Relaxed structures from a DFT study of OH on Se's site in free-standing monolayer PdSe2 (pentagonal)

They can include metastable forms and reference structures, such as a clean host or a free molecule. Learned potentials proposed many of the starting structures, and made any amorphous part.

A slab (HOPd24Se47, charge -1), relaxed in HSE06:
73
Lattice="17.0428 11.6918 0 -17.0428 11.6918 0 0 0 17" pbc="T T F"
Se -1.538 1.578 7.386
Se -2.946 4.398 7.806
Se -14.146 10.044 7.945
Se 2.787 4.261 8.021
Se -1.257 7.276 7.976
Se 14.35 10.257 7.961
Se -12.695 13.047 8.027
Se 4.413 7.222 8.065
Se -6.939 7.255 8.072
Se 10.114 7.262 8.051
Se -8.532 10.156 8.072
Se -2.859 10.199 8.071
Se 2.828 10.151 8.117
Se 8.525 10.168 8.108
Se -6.938 13.105 8.082
Se -1.23 13.114 8.122
Se 10.107 13.069 8.091
Se -8.53 16.006 8.056
Se 2.853 15.977 8.132
Se 8.485 16.005 8.091
Se -2.802 16.052 8.1
Se 4.479 18.873 8.084
Se -1.181 19.022 8.148
Se 4.439 13.064 8.151
Pd -0.741 3.646 8.424
Pd -14.883 12.244 8.605
Pd 13.564 12.461 8.604
H -0.317 0.326 8.67
Pd -3.48 6.585 8.707
Pd 4.996 3.584 8.782
Pd -9.139 6.545 8.848
Pd 2.178 6.503 8.76
Pd 7.891 6.537 8.791
Pd -11.951 9.429 8.771
Pd 5.049 9.445 8.837
Pd -6.308 9.489 8.808
Pd -0.642 9.479 8.788
Pd 10.775 9.497 8.775
Pd -9.169 12.392 8.779
Pd -3.462 12.429 8.818
Pd -6.301 15.344 8.798
Pd 10.726 15.323 8.755
Pd 2.256 18.222 8.846
Pd -3.418 18.303 8.795
Pd -0.474 21.224 8.773
Pd 2.212 12.38 8.876
Pd 7.898 12.384 8.863
Pd -0.604 15.343 8.865
Pd 5.069 15.292 8.884
O 0.322 23.106 9.106
Se 1.387 2.777 9.254
Se -4.05 2.991 9.357
Se -0.058 5.793 9.386
Se -3.996 20.569 9.426
Se -5.661 5.848 9.488
Se 5.66 5.818 9.505
Se 1.555 8.725 9.524
Se -4.088 8.802 9.538
Se -11.4 11.683 9.482
Se -5.684 11.721 9.54
Se 11.413 11.713 9.534
Se -9.804 14.613 9.501
Se -4.081 14.666 9.543
Se -5.652 17.588 9.499
Se 1.687 20.473 9.534
Se -9.745 8.784 9.579
Se 7.277 8.756 9.553
Se -0.015 11.694 9.584
Se 5.681 11.667 9.605
Se 1.603 14.616 9.614
Se 7.296 14.618 9.603
Se 5.696 17.529 9.606
Se 0.029 17.579 9.602

A slab (HOPd24Se47, charge -2, net moment 1 μB), relaxed in r2SCAN+rVV10:
73
Lattice="16.9274 11.692 0 -16.9274 11.692 0 0 0 18" pbc="T T F"
Se -1.513 1.559 7.779
Se -2.956 4.415 8.222
Se -1.245 7.287 8.407
Se 14.259 10.254 8.417
Se 2.766 4.265 8.479
Se 10.075 7.271 8.545
Se -14.067 10.023 8.453
Se -12.609 13.044 8.539
Se 4.379 7.241 8.578
Se -6.88 7.267 8.601
Se -8.476 10.153 8.624
Se -2.855 10.204 8.562
Se 2.795 10.155 8.631
Se 8.466 10.173 8.615
Se -6.858 13.108 8.593
Se -1.204 13.111 8.631
Se 10.055 13.083 8.578
Se -8.471 16.006 8.566
Se -2.784 16.045 8.602
Se 8.417 16.012 8.64
Se -1.151 19.006 8.647
Se 4.419 13.074 8.719
Se 2.828 15.975 8.714
Se 4.456 18.865 8.666
Pd -0.747 3.638 8.835
Pd -14.798 12.245 9.086
Pd 13.492 12.456 9.063
H -0.37 0.322 9.194
Pd -3.452 6.588 9.188
Pd 4.964 3.578 9.29
Pd 2.148 6.493 9.254
Pd 7.853 6.542 9.306
Pd -11.869 9.43 9.332
Pd -0.647 9.469 9.294
Pd 10.72 9.503 9.279
Pd -9.095 12.397 9.323
Pd -3.433 12.426 9.349
Pd -6.242 15.346 9.327
Pd 10.67 15.327 9.271
Pd -3.387 18.294 9.307
Pd -0.489 21.21 9.287
Pd -9.069 6.55 9.426
Pd -6.252 9.489 9.366
Pd 5.013 9.453 9.378
Pd 2.191 12.377 9.44
Pd 7.86 12.386 9.413
Pd -0.602 15.333 9.415
Pd 2.231 18.218 9.433
Pd 5.048 15.289 9.48
O 0.27 23.111 9.648
Se 1.346 2.769 9.714
Se -3.98 2.989 9.84
Se -0.096 5.762 9.849
Se -3.948 20.564 9.94
Se -5.608 5.844 10.034
Se 5.627 5.811 10.02
Se -11.325 11.685 10.027
Se 11.367 11.72 10.041
Se -5.614 17.59 10.049
Se 1.543 8.705 10.059
Se -4.027 8.793 10.086
Se 7.247 8.752 10.098
Se -5.644 11.721 10.111
Se -0.043 11.669 10.144
Se -9.726 14.624 10.059
Se -4.034 14.661 10.102
Se 1.674 20.49 10.101
Se -9.662 8.789 10.181
Se 5.653 11.659 10.178
Se 1.591 14.607 10.221
Se 7.28 14.612 10.203
Se 5.665 17.522 10.215
Se -0.001 17.565 10.182

A slab (HOPd24Se47, charge +1), relaxed in HSE06:
73
Lattice="17.0428 11.6918 0 -17.0428 11.6918 0 0 0 17" pbc="T T F"
Se -14.207 10.177 7.497
Se -6.913 7.221 7.643
Se 14.119 10.133 7.6
Se -8.524 10.16 7.63
Se -2.827 10.152 7.636
Se -1.233 13.097 7.65
Se -2.851 16.019 7.616
Se 4.457 18.908 7.58
Se -1.231 18.983 7.634
Se -1.209 1.36 7.692
Se -2.807 4.257 7.706
Se 2.835 4.323 7.702
Se -1.224 7.214 7.681
Se 4.427 7.239 7.712
Se 10.11 7.244 7.686
Se 2.837 10.16 7.708
Se 8.517 10.152 7.703
Se -12.66 13.07 7.709
Se -6.94 13.078 7.653
Se 4.44 13.078 7.681
Se 10.129 13.078 7.685
Se -8.537 16.004 7.67
Se 2.838 16.018 7.66
Se 8.54 15.993 7.677
Pd -0.646 21.214 8.226
Pd -11.999 9.46 8.309
Pd -14.873 12.401 8.29
Pd 2.226 18.269 8.348
Pd 5.041 3.612 8.436
Pd -9.139 6.542 8.377
Pd -3.447 6.52 8.396
Pd 7.895 6.54 8.428
Pd -6.302 9.459 8.368
Pd -0.618 9.462 8.412
Pd 5.058 9.47 8.447
Pd 10.739 9.466 8.441
Pd -9.166 12.387 8.383
Pd -3.459 12.392 8.365
Pd 2.214 12.401 8.419
Pd 7.905 12.389 8.429
Pd 13.625 12.359 8.433
Pd -6.307 15.31 8.381
Pd -0.628 15.345 8.368
Pd 5.059 15.319 8.398
Pd 10.758 15.304 8.428
Pd -3.451 18.255 8.385
Pd -0.58 3.556 8.471
Pd 2.21 6.541 8.457
O -0.036 0.071 8.559
Se 1.569 20.541 8.988
Se -5.677 5.857 9.14
Se -9.787 8.777 9.083
Se -4.078 8.762 9.097
Se -11.384 11.663 9.124
Se -5.679 11.692 9.107
Se -0.013 11.709 9.139
Se -9.769 14.613 9.144
Se -4.078 14.626 9.096
Se 1.584 14.646 9.132
Se 7.278 14.627 9.149
Se -5.664 17.538 9.118
Se 0.013 17.591 9.103
Se 5.675 17.56 9.103
Se -4.065 2.902 9.186
Se 1.652 2.909 9.189
Se -0.012 5.828 9.18
Se 5.678 5.841 9.163
Se 1.594 8.782 9.186
Se 7.28 8.773 9.182
Se 5.681 11.708 9.167
Se 11.377 11.703 9.157
Se -4.078 20.468 9.16
H -0.218 0.164 9.503

A slab (HOPd24Se47, net moment 1 μB), relaxed in HSE06:
73
Lattice="17.0428 11.6918 0 -17.0428 11.6918 0 0 0 17" pbc="T T F"
Se -1.408 1.534 7.402
Se -2.908 4.378 7.676
Se -14.173 10.094 7.729
Se -6.937 7.256 7.836
Se -1.251 7.271 7.806
Se 14.267 10.19 7.794
Se 4.47 18.887 7.826
Se 2.797 4.288 7.856
Se 4.413 7.227 7.89
Se 10.114 7.257 7.889
Se -8.534 10.167 7.851
Se -2.85 10.193 7.863
Se 2.832 10.154 7.908
Se 8.524 10.157 7.9
Se -12.7 13.057 7.866
Se -6.944 13.104 7.885
Se -1.237 13.111 7.905
Se 4.438 13.068 7.907
Se 10.116 13.081 7.857
Se -8.536 16.009 7.879
Se -2.825 16.043 7.893
Se 2.846 15.986 7.887
Se 8.502 16.005 7.86
Se -1.198 18.998 7.918
Pd -0.694 3.623 8.357
Pd -14.896 12.298 8.446
Pd -3.476 6.58 8.526
Pd -11.973 9.441 8.539
Pd 13.61 12.435 8.452
Pd -0.525 21.207 8.526
Pd 5.001 3.596 8.612
Pd -9.143 6.548 8.599
Pd 2.181 6.521 8.598
Pd 7.89 6.542 8.62
Pd -6.311 9.486 8.587
Pd -0.635 9.482 8.599
Pd 5.052 9.456 8.637
Pd 10.764 9.491 8.603
Pd -9.175 12.395 8.586
Pd -3.467 12.421 8.612
Pd 2.214 12.387 8.648
Pd 7.905 12.388 8.63
Pd -6.308 15.336 8.615
Pd -0.613 15.344 8.639
Pd 5.066 15.301 8.631
Pd 10.736 15.326 8.551
Pd 2.249 18.232 8.596
Pd -3.431 18.288 8.618
O 0.229 23.165 8.79
Se 1.464 2.832 9.182
Se -4.056 2.97 9.195
Se -0.056 5.815 9.248
Se 5.661 5.828 9.336
Se -5.68 5.865 9.283
Se -9.765 8.781 9.33
Se -4.09 8.796 9.321
Se 1.569 8.753 9.347
Se -11.402 11.676 9.298
Se -5.69 11.714 9.338
Se 11.413 11.727 9.31
Se -9.802 14.615 9.328
Se -4.084 14.654 9.349
Se 5.687 17.54 9.347
Se -5.658 17.573 9.335
Se -4.031 20.535 9.303
Se 1.653 20.482 9.281
Se 7.277 8.77 9.368
Se -0.012 11.705 9.371
Se 5.686 11.687 9.374
Se 1.602 14.627 9.377
Se 7.291 14.623 9.36
Se 0.033 17.578 9.373
H -0.15 0.134 9.598

A slab (HOPd24Se47, net moment 1 μB), relaxed in HSE06:
73
Lattice="17.0428 11.6918 0 -17.0428 11.6918 0 0 0 17" pbc="T T F"
Se -1.405 1.537 7.403
Se -2.907 4.379 7.683
Se -14.171 10.094 7.721
Se -6.935 7.257 7.843
Se -1.253 7.268 7.819
Se 14.268 10.192 7.774
Se 10.116 13.082 7.837
Se 8.503 16.006 7.849
Se 4.472 18.887 7.815
Se 2.796 4.285 7.857
Se 4.41 7.223 7.882
Se 10.112 7.253 7.862
Se -8.533 10.165 7.859
Se -2.852 10.189 7.873
Se 2.829 10.151 7.899
Se 8.523 10.156 7.873
Se -12.7 13.055 7.866
Se -6.945 13.099 7.887
Se -1.24 13.106 7.899
Se 4.436 13.066 7.887
Se -8.538 16.003 7.868
Se -2.826 16.039 7.876
Se 2.846 15.985 7.868
Se -1.198 18.997 7.894
Pd -0.694 3.623 8.363
Pd -14.897 12.296 8.442
Pd 13.61 12.434 8.441
Pd -3.478 6.578 8.537
Pd -11.973 9.44 8.535
Pd 10.735 15.324 8.544
Pd -0.526 21.205 8.508
Pd 5.001 3.595 8.61
Pd -9.143 6.546 8.596
Pd 2.181 6.519 8.599
Pd 7.89 6.54 8.602
Pd -6.311 9.485 8.598
Pd -0.635 9.481 8.605
Pd 5.052 9.454 8.621
Pd 10.763 9.489 8.575
Pd -9.177 12.393 8.589
Pd -3.468 12.419 8.615
Pd 2.214 12.386 8.635
Pd 7.905 12.386 8.607
Pd -6.309 15.334 8.605
Pd -0.614 15.341 8.623
Pd 5.065 15.298 8.612
Pd 2.249 18.231 8.579
Pd -3.431 18.286 8.594
O 0.227 23.161 8.783
Se 1.465 2.829 9.185
Se -4.059 2.965 9.193
Se -0.054 5.814 9.259
Se 5.663 5.828 9.327
Se -5.683 5.86 9.289
Se -9.767 8.777 9.333
Se -4.091 8.793 9.335
Se 1.572 8.753 9.346
Se 7.279 8.77 9.344
Se -11.404 11.673 9.3
Se -5.691 11.715 9.346
Se 11.41 11.722 9.287
Se -9.802 14.616 9.325
Se 7.29 14.619 9.342
Se -4.084 14.656 9.34
Se 5.684 17.536 9.335
Se -5.658 17.575 9.313
Se -4.033 20.533 9.276
Se 1.65 20.478 9.265
Se -0.01 11.706 9.368
Se 5.687 11.686 9.352
Se 1.602 14.627 9.359
Se 0.031 17.577 9.351
H -0.145 0.122 9.597

A slab (HOPd24Se47, charge -1), relaxed in HSE06:
73
Lattice="17.0428 11.6918 0 -17.0428 11.6918 0 0 0 17" pbc="T T F"
Se -1.533 1.577 7.368
Se -2.943 4.4 7.794
Se -14.143 10.039 7.934
Se 14.353 10.251 7.945
Se 2.79 4.26 8.013
Se -1.254 7.276 7.983
Se 10.117 7.256 8.048
Se -12.691 13.044 8.023
Se 4.415 7.22 8.066
Se -6.936 7.254 8.07
Se 2.828 10.148 8.128
Se -8.528 10.153 8.075
Se -2.855 10.197 8.092
Se 8.525 10.163 8.095
Se -6.932 13.101 8.095
Se -1.228 13.109 8.15
Se 10.107 13.066 8.07
Se -8.525 16.001 8.06
Se -2.8 16.045 8.12
Se 2.851 15.971 8.142
Se 8.486 16.003 8.079
Se 4.48 18.868 8.08
Se 4.437 13.059 8.155
Se -1.18 19.014 8.152
Pd -0.739 3.643 8.412
H -0.316 0.32 8.646
Pd -14.881 12.24 8.591
Pd 13.567 12.457 8.583
Pd -3.478 6.581 8.708
Pd 10.728 15.319 8.738
Pd 4.998 3.582 8.779
Pd -9.137 6.541 8.843
Pd 2.18 6.499 8.76
Pd 7.894 6.533 8.789
Pd -11.95 9.424 8.764
Pd 5.051 9.442 8.838
Pd -6.306 9.485 8.816
Pd -0.639 9.475 8.806
Pd 10.776 9.494 8.761
Pd -9.166 12.388 8.783
Pd -3.461 12.425 8.843
Pd -6.299 15.34 8.811
Pd 2.258 18.219 8.849
Pd -3.417 18.299 8.801
Pd -0.471 21.219 8.76
Pd 2.214 12.376 8.893
Pd 7.9 12.381 8.85
Pd -0.601 15.339 8.887
Pd 5.071 15.288 8.884
O 0.323 23.102 9.084
Se 1.388 2.772 9.24
Se -4.048 2.986 9.338
Se -0.055 5.786 9.385
Se -3.995 20.57 9.415
Se -5.66 5.841 9.482
Se 5.663 5.815 9.504
Se 1.559 8.718 9.535
Se 7.281 8.754 9.546
Se -11.399 11.678 9.478
Se 11.416 11.711 9.512
Se -9.804 14.61 9.502
Se -5.652 17.588 9.504
Se 1.689 20.473 9.528
Se -9.745 8.779 9.576
Se -4.088 8.795 9.55
Se -5.685 11.715 9.557
Se -0.011 11.688 9.608
Se 5.688 11.663 9.603
Se 1.608 14.614 9.632
Se 7.301 14.614 9.593
Se -4.081 14.663 9.565
Se 5.699 17.525 9.601
Se 0.032 17.578 9.612

A slab (HOPd24Se47, charge +1), relaxed in rev-vdW-DF2:
73
Lattice="17.0348 11.7633 0 -17.0348 11.7633 0 0 0 18" pbc="T T F"
Se -14.199 10.235 7.991
Se -1.231 1.389 8.146
Se -6.91 7.279 8.147
Se -8.529 10.23 8.146
Se -2.836 10.229 8.148
Se 14.115 10.215 8.089
Se -2.851 16.126 8.14
Se 4.459 19.029 8.097
Se -1.225 19.102 8.149
Se -2.839 4.303 8.168
Se 2.82 4.35 8.196
Se -1.222 7.272 8.166
Se 4.427 7.29 8.212
Se 10.11 7.296 8.187
Se 2.824 10.229 8.217
Se 8.504 10.222 8.197
Se -12.648 13.157 8.221
Se -6.932 13.168 8.173
Se -1.228 13.185 8.175
Se 4.437 13.167 8.193
Se 10.125 13.17 8.174
Se -8.541 16.108 8.181
Se 2.826 16.12 8.184
Se 8.519 16.102 8.178
Pd -0.638 21.35 8.743
Pd -14.876 12.468 8.795
Pd -9.139 6.585 8.921
Pd -3.448 6.566 8.921
Pd -11.995 9.518 8.856
Pd -6.302 9.521 8.915
Pd -0.622 9.52 8.95
Pd -9.165 12.464 8.932
Pd -3.46 12.473 8.921
Pd 13.624 12.451 8.948
Pd -6.306 15.408 8.932
Pd -0.626 15.441 8.929
Pd 5.054 15.413 8.946
Pd -3.447 18.374 8.93
Pd 2.223 18.383 8.899
Pd -0.602 3.564 8.959
Pd 5.029 3.632 8.977
Pd 2.202 6.575 8.981
Pd 7.89 6.582 8.963
Pd 5.053 9.527 8.982
Pd 10.735 9.53 8.964
Pd 2.209 12.475 8.971
Pd 7.9 12.466 8.958
Pd 10.747 15.403 8.952
O 0.009 0.007 9.058
Se 1.575 20.668 9.553
Se -4.063 2.928 9.729
Se 1.63 2.902 9.727
Se -0.028 5.848 9.717
Se -5.683 5.89 9.703
Se 5.666 5.874 9.731
Se -9.777 8.825 9.667
Se -4.072 8.813 9.67
Se 7.282 8.823 9.746
Se -11.385 11.728 9.705
Se -5.686 11.761 9.694
Se -0.022 11.77 9.725
Se 5.673 11.772 9.736
Se 11.363 11.774 9.71
Se -9.765 14.698 9.722
Se -4.072 14.716 9.685
Se 1.59 14.726 9.726
Se 7.281 14.71 9.719
Se -5.669 17.647 9.693
Se 0.006 17.694 9.693
Se 5.664 17.662 9.687
Se -4.064 20.604 9.715
Se 1.593 8.822 9.753
H 16.837 11.893 10.009

A slab (HOPd24Se47, net moment 1 μB), relaxed in rev-vdW-DF2:
73
Lattice="17.0348 11.7633 0 -17.0348 11.7633 0 0 0 18" pbc="T T F"
Se -1.39 1.529 7.907
Se -2.916 4.403 8.165
Se -14.173 10.162 8.197
Se 2.794 4.321 8.342
Se -6.922 7.299 8.32
Se -1.243 7.316 8.287
Se -8.533 10.229 8.325
Se -2.852 10.256 8.341
Se 14.252 10.257 8.268
Se 10.121 13.164 8.339
Se 8.496 16.105 8.343
Se 4.475 19.003 8.304
Se 4.417 7.276 8.374
Se 10.115 7.304 8.361
Se 2.824 10.22 8.395
Se 8.514 10.224 8.378
Se -12.687 13.144 8.35
Se -6.932 13.185 8.357
Se -1.226 13.194 8.389
Se 4.442 13.152 8.392
Se -8.537 16.109 8.354
Se -2.824 16.142 8.37
Se 2.838 16.089 8.377
Se -1.19 19.111 8.394
Pd -0.692 3.635 8.872
Pd -14.89 12.381 8.94
Pd -3.471 6.613 9.045
Pd -11.968 9.496 9.045
Pd 13.614 12.506 8.98
Pd -0.534 21.33 9.023
Pd 5.001 3.615 9.131
Pd -9.136 6.584 9.112
Pd 2.181 6.558 9.117
Pd 7.888 6.578 9.129
Pd -6.306 9.539 9.099
Pd -0.633 9.535 9.114
Pd 10.76 9.544 9.112
Pd -9.169 12.465 9.093
Pd -3.463 12.492 9.123
Pd 7.904 12.461 9.144
Pd -6.304 15.425 9.121
Pd 5.065 15.393 9.148
Pd 10.734 15.414 9.074
Pd 2.249 18.345 9.115
Pd -3.428 18.393 9.125
Pd 5.051 9.511 9.154
Pd 2.214 12.46 9.169
Pd -0.609 15.434 9.158
O 0.205 23.314 9.282
Se 1.466 2.836 9.73
Se -4.042 2.977 9.757
Se -0.064 5.836 9.795
Se -5.68 5.89 9.84
Se -11.397 11.734 9.843
Se -4.023 20.649 9.842
Se 1.654 20.611 9.816
Se 5.657 5.856 9.884
Se -9.754 8.826 9.871
Se -4.08 8.839 9.867
Se 1.573 8.796 9.9
Se 7.282 8.813 9.913
Se 5.68 11.75 9.923
Se -5.692 11.775 9.88
Se -0.018 11.764 9.924
Se 11.406 11.786 9.856
Se -9.789 14.692 9.872
Se -4.076 14.732 9.89
Se 1.61 14.707 9.934
Se 7.297 14.703 9.908
Se 5.679 17.641 9.894
Se -5.66 17.669 9.873
Se 0.028 17.676 9.926
H -0.196 0.154 10.093

A slab (HOPd24Se47, charge -1), relaxed in rev-vdW-DF2:
73
Lattice="17.0348 11.7633 0 -17.0348 11.7633 0 0 0 18" pbc="T T F"
Se -1.533 1.583 7.844
Se -2.956 4.424 8.271
Se -1.256 7.326 8.424
Se -14.15 10.11 8.391
Se 14.344 10.332 8.413
Se 2.781 4.3 8.473
Se -6.929 7.3 8.539
Se 4.412 7.276 8.527
Se 10.114 7.319 8.498
Se -8.535 10.219 8.519
Se -2.862 10.265 8.518
Se -12.689 13.132 8.474
Se -6.929 13.19 8.517
Se -8.532 16.113 8.496
Se -2.797 16.156 8.541
Se 4.485 18.989 8.549
Se 2.82 10.222 8.587
Se 8.515 10.241 8.571
Se -1.216 13.2 8.578
Se 4.443 13.152 8.627
Se 10.11 13.159 8.562
Se 2.845 16.083 8.611
Se 8.477 16.108 8.566
Se -1.165 19.145 8.601
Pd -0.735 3.663 8.91
Pd -14.881 12.326 9.072
Pd 13.562 12.533 9.112
H -0.349 0.34 9.172
Pd -3.481 6.624 9.198
Pd 4.993 3.606 9.263
Pd 2.172 6.543 9.253
Pd -9.135 6.586 9.35
Pd 7.888 6.578 9.272
Pd -11.947 9.487 9.254
Pd -6.305 9.547 9.292
Pd -0.643 9.534 9.276
Pd 5.046 9.503 9.337
Pd 10.772 9.555 9.262
Pd -9.164 12.466 9.252
Pd -3.459 12.505 9.294
Pd -6.298 15.437 9.266
Pd 10.723 15.418 9.266
Pd -3.412 18.412 9.269
Pd -0.481 21.352 9.26
Pd 2.21 12.455 9.383
Pd 7.895 12.462 9.368
Pd -0.601 15.436 9.36
Pd 5.067 15.387 9.395
Pd 2.255 18.336 9.352
O 0.3 23.262 9.631
Se 1.383 2.785 9.767
Se -4.033 3.001 9.901
Se -0.075 5.812 9.899
Se -3.988 20.683 9.938
Se 5.654 5.846 10.021
Se -5.661 5.88 10.03
Se -11.398 11.748 9.996
Se -5.688 11.788 10.047
Se -9.794 14.695 10.007
Se -4.074 14.749 10.047
Se -5.652 17.688 10.002
Se -9.736 8.836 10.1
Se 1.554 8.768 10.055
Se 7.28 8.8 10.078
Se -4.077 8.851 10.056
Se 5.675 11.73 10.143
Se -0.026 11.754 10.112
Se 11.417 11.777 10.063
Se 7.301 14.7 10.145
Se 5.687 17.634 10.144
Se 0.022 17.679 10.135
Se 1.689 20.605 10.056
Se 1.605 14.699 10.156
